Relaxed structures: P42/mnm FeGa3(111) on P63/mmc MoSe2(0001)

1 cell of FeGa3(111) on 7 of MoSe2(0001), with [01-1] along [5-4-10]; the film is strained by +0.4% and −2.7% in the plane and +0.8% along its normal. The learned potential PET-MAD placed the film on the substrate, for up to three pairs of terminations. DFT then relaxed up to 6 Å on each side of the interface, with the rest of the substrate held and the rest of the film rigid, and the same atoms of each slab alone.

The interface (28 Fe, 84 Ga, 28 Mo and 56 Se atoms), relaxed in r2SCAN+rVV10:
196
Lattice="-1.655 8.5995 0 -6.6199 -5.733 0 0 0 64" pbc="T T F"
Se -6.615 -1.911 6.909
Se -3.305 -1.911 6.909
Se -4.96 0.955 6.909
Se -1.65 0.955 6.909
Se -6.615 3.822 6.909
Se -3.305 3.822 6.909
Se -1.65 6.688 6.909
Mo -6.617 -3.823 8.563
Mo -4.962 -0.956 8.563
Mo -1.652 -0.956 8.563
Mo -6.617 1.91 8.563
Mo -3.307 1.91 8.563
Mo -4.962 4.777 8.563
Mo -1.652 4.777 8.563
Se -6.617 -1.912 10.212
Se -3.307 -1.912 10.212
Se -4.962 0.954 10.212
Se -1.653 0.954 10.212
Se -6.617 3.821 10.212
Se -3.308 3.821 10.212
Se -1.653 6.687 10.212
Se -6.62 -3.822 13.497
Se -4.965 -0.955 13.497
Se -1.655 -0.956 13.497
Se -6.62 1.911 13.497
Se -3.31 1.911 13.497
Se -4.965 4.777 13.497
Se -1.655 4.777 13.497
Mo -6.62 -1.911 15.156
Mo -3.31 -1.911 15.156
Mo -4.965 0.956 15.156
Mo -1.655 0.955 15.156
Mo -6.62 3.822 15.156
Mo -3.31 3.822 15.156
Mo -1.655 6.689 15.156
Se -6.62 -3.822 16.816
Se -4.965 -0.955 16.816
Se -1.655 -0.956 16.816
Se -6.62 1.911 16.816
Se -3.31 1.911 16.816
Se -4.965 4.777 16.816
Se -1.655 4.777 16.816
Se -6.62 -1.911 20.06
Se -3.31 -1.911 20.06
Se -4.965 0.956 20.06
Se -1.655 0.955 20.06
Se -6.62 3.822 20.06
Se -3.31 3.822 20.06
Se -1.655 6.689 20.06
Mo -6.62 -3.822 21.719
Mo -4.965 -0.955 21.719
Mo -1.655 -0.956 21.719
Mo -6.62 1.911 21.719
Mo -3.31 1.911 21.719
Mo -4.965 4.777 21.719
Mo -1.655 4.777 21.719
Se -6.62 -1.911 23.378
Se -3.31 -1.911 23.378
Se -4.965 0.956 23.378
Se -1.655 0.955 23.378
Se -6.62 3.822 23.378
Se -3.31 3.822 23.378
Se -1.655 6.689 23.378
Se -6.679 -3.848 26.57
Se -5.043 -0.957 26.55
Se -1.699 -0.976 26.585
Se -6.69 1.909 26.593
Se -3.368 1.912 26.567
Se -5.042 4.757 26.574
Se -1.72 4.781 26.574
Mo -6.698 -1.934 28.212
Mo -3.394 -1.921 28.205
Mo -1.72 0.949 28.225
Mo -5.039 0.964 28.219
Mo -3.37 3.827 28.223
Mo -6.69 3.8 28.257
Mo -1.682 6.67 28.262
Se -5.047 -0.957 29.829
Se -6.689 -3.836 29.888
Se -1.736 -0.971 29.859
Se -3.382 1.909 29.86
Se -5.049 4.79 29.892
Se -1.712 4.758 29.901
Se -6.647 1.898 30.021
Ga -4.419 -2.478 32.301
Ga -2.547 -0.772 32.311
Fe -6.413 1.795 32.526
Ga -6.291 -0.518 32.634
Ga -4.099 1.353 32.588
Ga -6.325 -4.982 32.885
Ga -5.158 3.754 33.091
Ga -1.923 6.605 33.087
Ga -2.29 3.752 33.438
Fe -6.546 -2.637 33.559
Fe -1.951 1.337 33.566
Fe -3.872 5.577 33.993
Ga -4.52 -2.538 34.751
Ga -2.293 -0.663 34.75
Ga -6.211 1.582 34.99
Ga -6.865 -1.162 35.307
Ga -3.401 1.851 35.289
Ga -0.589 1.789 35.482
Ga -4.475 4.213 35.997
Ga -2.424 5.982 35.992
Fe -3.072 -2.02 36.505
Ga -4.597 -0.256 36.81
Fe -6.93 0.328 37.078
Fe -4.857 2.129 37.079
Ga -5.008 -3.109 37.257
Ga -1.728 -0.26 37.251
Ga -7.178 2.706 37.332
Fe -0.398 1.566 37.8
Ga -7.283 -1.778 38.096
Ga -2.71 2.177 38.096
Ga -2.799 -2.326 38.778
Ga -5.006 3.55 38.949
Ga -1.699 6.413 38.952
Ga -5.563 0.829 39.121
Ga -5.658 -3.695 39.802
Ga -1.089 0.275 39.798
Fe -1.347 2.665 40.099
Ga -2.848 4.382 40.503
Ga -6.61 -1.289 40.769
Ga -3.302 1.577 40.771
Fe -5.171 4.988 40.767
Fe -3.095 6.769 40.776
Ga -3.763 -1.224 41.038
Fe -5.262 0.494 41.444
Ga -7.574 1.105 41.74
Ga -5.527 2.883 41.74
Ga -1.043 2.335 42.422
Ga -4.908 -3.258 42.596
Ga -1.595 -0.388 42.593
Ga -3.807 5.49 42.765
Ga -5.953 -0.797 43.442
Ga -3.902 0.966 43.446
Fe -6.211 1.593 43.743
Ga -7.712 3.31 44.147
Fe -6.304 -2.902 44.42
Fe -1.761 1.05 44.411
Ga -4.854 3.372 44.413
Ga -1.546 6.238 44.415
Ga -2.007 3.437 44.681
Fe -3.506 5.155 45.087
Ga -4.163 -2.833 45.384
Ga -2.116 -1.056 45.384
Ga -5.907 1.263 46.065
Ga -6.459 -1.46 46.236
Ga -3.152 1.403 46.239
Ga -0.396 1.552 46.408
Ga -4.197 3.864 47.086
Ga -2.146 5.627 47.09
Fe -2.8 -2.345 47.387
Ga -4.301 -0.628 47.791
Ga -4.755 -3.434 48.059
Ga -1.443 -0.567 48.056
Fe -6.625 -0.022 48.054
Fe -4.548 1.759 48.063
Ga -6.871 2.365 48.325
Fe -6.715 -4.516 48.731
Ga -6.98 -2.128 49.028
Ga -2.407 1.828 49.028
Ga -4.151 5.924 49.709
Ga -4.704 3.201 49.88
Ga -1.397 6.064 49.883
Ga -5.261 0.48 50.052
Ga -5.355 -4.045 50.734
Ga -0.786 -0.074 50.73
Fe -1.044 2.315 51.031
Ga -2.545 4.033 51.435
Ga -6.314 -1.607 51.691
Ga -3.037 1.238 51.666
Fe -4.873 4.626 51.701
Fe -2.793 6.427 51.714
Ga -3.48 -1.571 51.974
Fe -4.973 0.161 52.417
Ga -7.295 0.753 52.772
Ga -5.245 2.538 52.757
Ga -0.861 2.078 53.3
Ga -4.658 -3.653 53.483
Ga -1.259 -0.705 53.511
Ga -3.517 5.149 53.703
Ga -5.667 -1.177 54.425
Ga -3.568 0.675 54.353
Fe -5.919 1.223 54.793
Fe -6.158 -3.331 55.202
Fe -1.382 0.827 55.285
Ga -7.393 2.949 55.361
Ga -4.605 3.03 55.612
Ga -1.2 5.848 55.653
Ga -1.755 3.21 55.8
Fe -3.352 4.953 55.973
Ga -4.009 -3.067 56.117
Ga -1.773 -1.347 56.145
Ga -5.156 0.504 56.814
Ga -2.736 0.958 57.141

The strained slab of P42/mnm FeGa3(111) alone (28 Fe and 84 Ga atoms), relaxed in r2SCAN+rVV10:
112
Lattice="-1.655 8.5995 0 -6.6199 -5.733 0 0 0 40.32" pbc="T T F"
Ga -1.843 -0.015 7.511
Ga -2.931 -2.217 7.743
Ga -4.115 1.365 8.364
Ga -6.203 -0.601 8.505
Fe -6.378 1.747 8.585
Ga -6.212 -4.974 8.75
Ga -5.218 3.772 8.883
Ga -1.912 6.623 8.909
Ga -2.397 3.849 9.232
Fe -1.939 1.509 9.287
Fe -6.8 -2.688 9.385
Fe -3.89 5.528 9.785
Ga -4.568 -2.512 10.131
Ga -2.44 -0.666 10.224
Ga -6.256 1.564 10.867
Ga -3.492 1.829 11.033
Ga -6.922 -1.15 11.102
Ga -0.677 1.808 11.293
Ga -4.563 4.238 11.792
Ga -2.49 6.024 11.79
Fe -3.152 -1.977 12.15
Ga -4.656 -0.25 12.56
Ga -5.086 -3.063 12.882
Ga -1.803 -0.234 12.905
Fe -6.985 0.331 12.872
Fe -4.895 2.14 12.859
Ga -7.222 2.716 13.13
Fe -0.451 1.576 13.543
Ga -7.336 -1.768 13.84
Ga -2.763 2.187 13.839
Ga -2.852 -2.316 14.521
Ga -5.06 3.56 14.692
Ga -1.753 6.423 14.695
Ga -5.617 0.839 14.864
Ga -5.712 -3.685 15.546
Ga -1.142 0.285 15.541
Fe -1.4 2.675 15.842
Ga -2.901 4.392 16.247
Ga -6.663 -1.279 16.512
Ga -3.355 1.587 16.514
Fe -5.225 4.998 16.51
Fe -3.148 6.779 16.519
Ga -3.817 -1.214 16.781
Fe -5.315 0.504 17.187
Ga -7.627 1.115 17.483
Ga -5.58 2.893 17.484
Ga -1.096 2.345 18.165
Ga -4.962 -3.248 18.339
Ga -1.649 -0.378 18.336
Ga -3.861 5.5 18.508
Ga -6.007 -0.787 19.185
Ga -3.956 0.976 19.19
Fe -6.264 1.603 19.486
Ga -6.11 -5.279 19.89
Fe -6.357 -2.892 20.163
Fe -1.814 1.06 20.154
Ga -4.907 3.382 20.156
Ga -1.599 6.248 20.158
Ga -2.061 3.447 20.425
Fe -3.559 5.165 20.831
Ga -4.216 -2.823 21.127
Ga -2.17 -1.046 21.128
Ga -5.96 1.273 21.809
Ga -6.513 -1.45 21.98
Ga -3.206 1.413 21.983
Ga -0.45 1.562 22.152
Ga -4.251 3.874 22.829
Ga -2.2 5.637 22.834
Fe -2.853 -2.335 23.13
Ga -4.354 -0.618 23.534
Ga -4.809 -3.424 23.802
Ga -1.497 -0.556 23.8
Fe -6.678 -0.012 23.798
Fe -4.601 1.769 23.807
Ga -6.925 2.376 24.069
Fe -6.768 -4.506 24.475
Ga -7.034 -2.118 24.771
Ga -2.46 1.838 24.771
Ga -4.205 5.934 25.453
Ga -4.757 3.211 25.624
Ga -1.45 6.074 25.626
Ga -5.314 0.49 25.796
Ga -5.409 -4.035 26.477
Ga -0.84 -0.064 26.473
Fe -1.097 2.326 26.774
Ga -2.599 4.043 27.178
Ga -6.368 -1.597 27.434
Ga -3.09 1.248 27.41
Fe -4.926 4.636 27.444
Fe -2.847 6.437 27.457
Ga -3.533 -1.561 27.717
Fe -5.027 0.171 28.16
Ga -7.349 0.763 28.516
Ga -5.298 2.549 28.5
Ga -0.914 2.088 29.043
Ga -4.711 -3.643 29.227
Ga -1.313 -0.695 29.254
Ga -3.571 5.159 29.447
Ga -3.622 0.685 30.096
Ga -5.721 -1.167 30.169
Fe -5.973 1.233 30.537
Fe -6.211 -3.321 30.945
Fe -1.435 0.837 31.028
Ga -7.446 2.959 31.104
Ga -4.659 3.041 31.355
Ga -1.254 5.858 31.396
Ga -1.808 3.22 31.543
Fe -3.406 4.963 31.716
Ga -4.063 -3.057 31.86
Ga -1.827 -1.336 31.889
Ga -5.209 0.514 32.558
Ga -2.789 0.968 32.884

The interface (28 Fe, 84 Ga, 28 Mo and 56 Se atoms), relaxed in r2SCAN+rVV10:
196
Lattice="-1.655 8.5995 0 -6.6199 -5.733 0 0 0 64" pbc="T T F"
Se -6.615 -1.911 6.837
Se -3.305 -1.911 6.837
Se -4.96 0.955 6.837
Se -1.65 0.955 6.837
Se -6.615 3.822 6.837
Se -3.305 3.822 6.837
Se -1.65 6.688 6.837
Mo -6.617 -3.823 8.491
Mo -4.962 -0.956 8.491
Mo -1.652 -0.956 8.491
Mo -6.617 1.91 8.491
Mo -3.307 1.91 8.491
Mo -4.962 4.777 8.491
Mo -1.652 4.777 8.491
Se -6.617 -1.912 10.14
Se -3.307 -1.912 10.14
Se -4.962 0.954 10.14
Se -1.653 0.954 10.14
Se -6.617 3.821 10.14
Se -3.308 3.821 10.14
Se -1.653 6.687 10.14
Se -6.62 -3.822 13.425
Se -4.965 -0.955 13.425
Se -1.655 -0.956 13.425
Se -6.62 1.911 13.425
Se -3.31 1.911 13.425
Se -4.965 4.777 13.425
Se -1.655 4.777 13.425
Mo -6.62 -1.911 15.084
Mo -3.31 -1.911 15.084
Mo -4.965 0.956 15.084
Mo -1.655 0.955 15.084
Mo -6.62 3.822 15.084
Mo -3.31 3.822 15.084
Mo -1.655 6.689 15.084
Se -6.62 -3.822 16.744
Se -4.965 -0.955 16.744
Se -1.655 -0.956 16.744
Se -6.62 1.911 16.744
Se -3.31 1.911 16.744
Se -4.965 4.777 16.744
Se -1.655 4.777 16.744
Se -6.62 -1.911 19.988
Se -3.31 -1.911 19.988
Se -4.965 0.956 19.988
Se -1.655 0.955 19.988
Se -6.62 3.822 19.988
Se -3.31 3.822 19.988
Se -1.655 6.689 19.988
Mo -6.62 -3.822 21.647
Mo -4.965 -0.955 21.647
Mo -1.655 -0.956 21.647
Mo -6.62 1.911 21.647
Mo -3.31 1.911 21.647
Mo -4.965 4.777 21.647
Mo -1.655 4.777 21.647
Se -6.62 -1.911 23.306
Se -3.31 -1.911 23.306
Se -4.965 0.956 23.306
Se -1.655 0.955 23.306
Se -6.62 3.822 23.306
Se -3.31 3.822 23.306
Se -1.655 6.689 23.306
Se -6.67 -3.83 26.48
Se -1.669 -0.956 26.496
Se -4.983 -0.942 26.499
Se -6.621 1.878 26.503
Se -3.335 1.888 26.485
Se -4.968 4.763 26.493
Se -1.681 4.766 26.481
Mo -6.649 -1.914 28.135
Mo -3.334 -1.905 28.139
Mo -6.663 3.806 28.114
Mo -3.296 3.756 28.147
Mo -1.679 6.662 28.149
Mo -4.938 0.961 28.182
Mo -1.72 0.96 28.161
Se -4.992 4.747 29.742
Se -6.65 -3.819 29.77
Se -4.988 -1.005 29.838
Se -1.679 -0.963 29.805
Se -6.646 1.912 29.777
Se -1.678 4.754 29.811
Se -3.308 1.917 29.975
Ga -4.51 -2.938 31.764
Ga -7.229 2.145 32.429
Fe -3.125 1.968 32.51
Ga -2.874 -0.434 32.621
Ga -0.877 1.548 32.574
Ga -1.897 4.098 32.915
Ga -4.642 3.794 33.05
Ga -5.105 0.909 33.17
Fe -5.421 -4.271 33.494
Fe -3.372 -2.425 33.645
Ga -5.738 -1.752 33.753
Fe -7.165 0.102 33.968
Ga -2.836 6.27 34.273
Ga -7.466 2.442 34.807
Ga -2.965 1.793 34.996
Ga -6.834 -3.705 35.29
Ga -3.567 -0.987 35.382
Ga -5.697 4.839 35.468
Ga -5.819 0.486 36.008
Ga -1.282 4.442 36.009
Fe -1.531 6.768 36.464
Ga -1.382 -0.063 36.818
Fe -3.715 0.55 37.084
Fe -1.657 2.342 37.062
Ga -3.516 5.711 37.053
Ga -6.797 2.801 37.258
Ga -3.97 2.926 37.33
Fe -5.473 4.643 37.782
Ga -6.13 -3.345 38.078
Ga -4.083 -1.567 38.078
Ga -1.254 6.485 38.76
Ga -5.12 0.891 38.934
Ga -1.807 3.761 38.931
Ga -2.364 1.04 39.103
Ga -6.164 3.353 39.78
Ga -4.114 5.115 39.784
Fe -4.767 -2.857 40.081
Ga -6.268 -1.14 40.485
Fe -1.972 5.199 40.749
Ga -6.722 -3.946 40.753
Ga -3.41 -1.078 40.751
Fe -6.515 1.247 40.758
Ga -2.219 7.587 41.02
Fe -2.062 0.705 41.425
Ga -4.374 1.316 41.722
Ga -2.327 3.093 41.722
Ga -4.463 -3.187 42.404
Ga -6.671 2.689 42.575
Ga -3.364 5.552 42.578
Ga -7.228 -0.032 42.747
Ga -2.753 -0.586 43.424
Ga -0.703 1.177 43.428
Fe -3.011 1.804 43.725
Ga -4.512 3.521 44.129
Fe -5.181 -4.472 44.393
Ga -4.966 0.715 44.397
Ga -1.654 3.583 44.395
Fe -4.759 5.908 44.402
Ga -5.428 -2.085 44.663
Fe -6.926 -0.367 45.069
Ga -7.191 2.022 45.366
Ga -2.618 5.977 45.366
Ga -2.707 1.474 46.047
Ga -6.573 -4.119 46.221
Ga -3.26 -1.249 46.218
Ga -5.472 4.629 46.391
Ga -5.567 0.105 47.072
Ga -0.998 4.075 47.068
Fe -1.255 6.465 47.369
Ga -1.101 -0.417 47.773
Fe -3.425 0.189 48.036
Fe -1.349 1.97 48.045
Ga -6.518 2.511 48.038
Ga -3.211 5.377 48.041
Ga -3.672 2.576 48.307
Fe -5.17 4.294 48.713
Ga -5.827 -3.694 49.01
Ga -3.78 -1.917 49.01
Ga -7.571 0.402 49.691
Ga -4.817 0.542 49.865
Ga -1.504 3.412 49.862
Ga -2.061 0.691 50.034
Ga -5.862 3.003 50.712
Ga -3.811 4.766 50.716
Fe -4.464 -3.207 51.013
Ga -5.965 -1.489 51.417
Ga -6.454 -4.281 51.644
Ga -3.126 -1.41 51.721
Fe -6.232 0.908 51.685
Fe -1.67 4.862 51.67
Ga -1.954 7.26 51.925
Fe -1.79 0.388 52.367
Ga -4.128 0.983 52.741
Ga -2.051 2.794 52.72
Ga -4.25 -3.511 53.306
Ga -6.412 2.356 53.504
Ga -3.096 5.223 53.462
Ga -6.929 -0.373 53.685
Ga -0.433 0.908 54.298
Ga -2.495 -0.865 54.53
Fe -2.736 1.491 54.641
Ga -4.233 3.183 55.11
Fe -4.553 5.572 55.224
Fe -6.584 3.857 55.312
Ga -5.178 -2.209 55.506
Ga -4.566 0.439 55.705
Ga -1.507 3.226 55.703
Fe -6.755 -0.561 55.956
Ga -2.416 5.744 56.114
Ga -6.899 1.733 56.158
Ga -6.685 -4.31 56.904
Ga -5.326 4.77 57.207

The strained slab of P42/mnm FeGa3(111) alone (28 Fe and 84 Ga atoms), relaxed in r2SCAN+rVV10:
112
Lattice="-1.655 8.5995 0 -6.6199 -5.733 0 0 0 40.32" pbc="T T F"
Ga -4.452 -3.107 7.408
Ga -7.312 2.089 8.186
Ga -0.927 1.539 8.26
Ga -2.935 -0.323 8.424
Fe -3.126 2.02 8.555
Ga -1.902 4.058 8.806
Ga -4.633 3.793 8.912
Ga -5.145 0.995 8.989
Fe -5.467 -4.285 9.157
Fe -3.391 -2.405 9.29
Ga -5.724 -1.741 9.389
Fe -7.185 0.093 9.731
Ga -2.856 6.288 10.01
Ga -7.476 2.459 10.554
Ga -2.984 1.777 10.845
Ga -6.896 -3.683 10.971
Ga -3.583 -0.994 11.104
Ga -5.751 4.873 11.185
Ga -5.832 0.457 11.78
Ga -1.291 4.431 11.787
Fe -1.546 6.762 12.196
Ga -1.385 -0.068 12.573
Fe -3.725 0.519 12.849
Fe -1.648 2.327 12.838
Ga -3.523 5.699 12.806
Ga -6.806 2.794 12.999
Ga -3.971 2.909 13.102
Fe -5.479 4.631 13.529
Ga -6.135 -3.357 13.825
Ga -4.089 -1.58 13.826
Ga -1.26 6.472 14.507
Ga -5.125 0.879 14.681
Ga -1.812 3.749 14.678
Ga -2.369 1.028 14.85
Ga -6.17 3.34 15.527
Ga -4.119 5.103 15.531
Fe -4.773 -2.869 15.828
Ga -6.274 -1.152 16.233
Ga -6.728 -3.958 16.5
Ga -3.416 -1.091 16.498
Fe -6.521 1.235 16.505
Fe -1.978 5.187 16.496
Ga -2.224 7.574 16.767
Fe -2.068 0.693 17.173
Ga -4.38 1.304 17.469
Ga -2.333 3.081 17.47
Ga -4.469 -3.199 18.151
Ga -6.676 2.677 18.322
Ga -3.369 5.54 18.325
Ga -7.233 -0.044 18.494
Ga -2.759 -0.598 19.171
Ga -0.708 1.164 19.175
Fe -3.017 1.791 19.472
Ga -4.518 3.509 19.876
Fe -5.187 -4.485 20.14
Ga -4.972 0.703 20.144
Ga -1.66 3.57 20.142
Fe -4.765 5.896 20.149
Ga -5.433 -2.097 20.411
Fe -6.932 -0.379 20.817
Ga -7.197 2.009 21.113
Ga -2.624 5.965 21.113
Ga -2.713 1.462 21.794
Ga -6.578 -4.132 21.968
Ga -3.265 -1.262 21.965
Ga -5.477 4.617 22.138
Ga -5.572 0.092 22.819
Ga -1.003 4.063 22.815
Fe -1.261 6.452 23.116
Ga -1.107 -0.43 23.52
Fe -3.431 0.176 23.784
Fe -1.354 1.957 23.793
Ga -6.524 2.498 23.786
Ga -3.216 5.364 23.788
Ga -3.677 2.564 24.055
Fe -5.176 4.281 24.46
Ga -5.833 -3.707 24.757
Ga -3.786 -1.929 24.757
Ga -7.577 0.39 25.438
Ga -4.823 0.529 25.612
Ga -1.509 3.399 25.609
Ga -2.067 0.678 25.781
Ga -5.867 2.991 26.459
Ga -3.816 4.753 26.463
Fe -4.47 -3.219 26.76
Ga -5.971 -1.502 27.164
Ga -6.46 -4.293 27.391
Fe -6.238 0.896 27.432
Fe -1.675 4.849 27.417
Ga -3.131 -1.422 27.468
Ga -1.959 7.247 27.672
Fe -1.796 0.376 28.114
Ga -4.134 0.971 28.488
Ga -2.056 2.782 28.467
Ga -4.255 -3.523 29.054
Ga -3.102 5.211 29.209
Ga -6.417 2.343 29.251
Ga -6.935 -0.386 29.432
Ga -0.439 0.895 30.045
Ga -2.501 -0.878 30.277
Fe -2.741 1.478 30.388
Ga -4.238 3.17 30.857
Fe -4.558 5.559 30.971
Fe -6.59 3.845 31.059
Ga -5.183 -2.222 31.253
Ga -1.512 3.213 31.45
Ga -4.572 0.427 31.452
Fe -6.76 -0.573 31.703
Ga -6.905 1.721 31.905
Ga -2.422 5.731 31.862
Ga -6.69 -4.323 32.651
Ga -5.331 4.757 32.954
